Relaxed crystal structures

Hg2Zn3Te5 (P-6m2), relaxed in r2SCAN+rVV10:
{"group": "P-6m2", "cell": {"a": 4.482, "c": 17.845}, "sites": [["Hg", "2g", 0, 0, 0.4205], ["Zn", "1a", 0, 0, 0], ["Zn", "2h", "1/3", "2/3", 0.2132], ["Te", "1c", "1/3", "2/3", 0], ["Te", "2g", 0, 0, 0.177], ["Te", "2h", "1/3", "2/3", 0.3675]]}

Hg2Zn3Te5 (C2), relaxed in r2SCAN+rVV10:
{"group": "I2", "cell": {"a": 9.897, "b": 6.259, "c": 9.851, "beta": 89.74}, "sites": [["Zn", "2a", 0, 0, 0], ["Zn", "4c", 0.3955, 0.0018, 0.7966], ["Hg", "4c", 0.199, -0.0004, 0.4048], ["Te", "2b", 0, 0.2845, 0.5], ["Te", "4c", 0.1935, 0.2355, 0.8906], ["Te", "4c", 0.4143, 0.2505, 0.3035]]}

Hg2Zn3Te5 (Cmc21), relaxed in r2SCAN+rVV10:
{"group": "Cmc2_1", "cell": {"a": 22.016, "b": 7.638, "c": 7.261}, "sites": [["Zn", "4a", 0, 0.3399, 0], ["Zn", "8b", 0.2007, 0.3348, -0.003], ["Hg", "8b", 0.3959, 0.3266, 0.0027], ["Te", "4a", 0, 0.3434, 0.3623], ["Te", "8b", 0.2073, 0.3454, 0.3612], ["Te", "8b", 0.4002, 0.3189, 0.3902]]}

Hg2Zn3Te5 (I-42d), relaxed in r2SCAN+rVV10:
{"group": "I-42d", "cell": {"a": 6.262, "c": 62.301}, "sites": [["Zn", "4a", 0, 0, 0], ["Zn", "4b", 0, 0, 0.5], ["Zn", "8c", 0, 0, 0.0991], ["Hg", "8c", 0, 0, 0.2009], ["Zn", "8c", 0, 0, 0.2987], ["Hg", "8c", 0, 0, 0.3997], ["Te", "16e", 0.263, 0.2387, 0.0234], ["Te", "16e", 0.7464, 0.2263, 0.0743], ["Te", "8d", 0.2203, 0.25, 0.125]]}

Hg2Zn3Te5 (P-4m2), relaxed in r2SCAN+rVV10:
{"group": "P-4m2", "cell": {"a": 4.406, "c": 31.571}, "sites": [["Te", "1a", 0, 0, 0], ["Hg", "2g", 0, 0.5, 0.0549], ["Te", "2f", 0.5, 0.5, 0.1098], ["Hg", "2g", 0, 0.5, 0.8354], ["Te", "2e", 0, 0, 0.2198], ["Zn", "2g", 0, 0.5, 0.266], ["Te", "2f", 0.5, 0.5, 0.3129], ["Zn", "2g", 0, 0.5, 0.6403], ["Te", "2e", 0, 0, 0.4065], ["Zn", "2g", 0, 0.5, 0.4532], ["Te", "1c", 0.5, 0.5, 0.5]]}

Hg2Zn3Te5 (C2), relaxed in r2SCAN+rVV10:
{"group": "C2", "cell": {"a": 13.934, "b": 6.271, "c": 13.971, "beta": 89.72}, "sites": [["Hg", "4c", 0.1518, 0, 0.05], ["Zn", "4c", 0.4505, -0.0027, 0.1527], ["Zn", "4c", 0.7519, -0.0025, 0.2559], ["Hg", "4c", 0.0521, 0.0005, 0.3506], ["Zn", "4c", 0.3492, -0.0035, 0.448], ["Te", "2a", 0, 0.2744, 0], ["Te", "4c", 0.3064, 0.2517, 0.1128], ["Te", "4c", 0.6024, 0.2213, 0.2004], ["Te", "4c", 0.8943, 0.2575, 0.2985], ["Te", "4c", 0.2077, 0.2598, 0.4056], ["Te", "2b", 0, 0.7199, 0.5]]}

Hg2Zn3Te5 (C2), relaxed in r2SCAN:
{"group": "I2", "cell": {"a": 9.956, "b": 6.298, "c": 9.914, "beta": 89.76}, "sites": [["Zn", "2a", 0, 0, 0], ["Zn", "4c", 0.3956, 0.002, 0.797], ["Hg", "4c", 0.1995, 0, 0.4047], ["Te", "2b", 0, 0.284, 0.5], ["Te", "4c", 0.1935, 0.236, 0.8906], ["Te", "4c", 0.4145, 0.2509, 0.3034]]}

Hg2Zn3Te5 (P3221), relaxed in r2SCAN+rVV10:
{"group": "P3_221", "cell": {"a": 4.357, "c": 50.19}, "sites": [["Zn", "3a", 0.465, 0, "2/3"], ["Zn", "6c", 0.5639, 0.0517, 0.0636], ["Hg", "6c", 0.6682, -0.0138, 0.8684], ["Te", "3b", 0.5354, 0, "1/6"], ["Te", "6c", 0.5042, -0.0471, 0.365], ["Te", "6c", 0.5225, 0.0352, 0.5725]]}
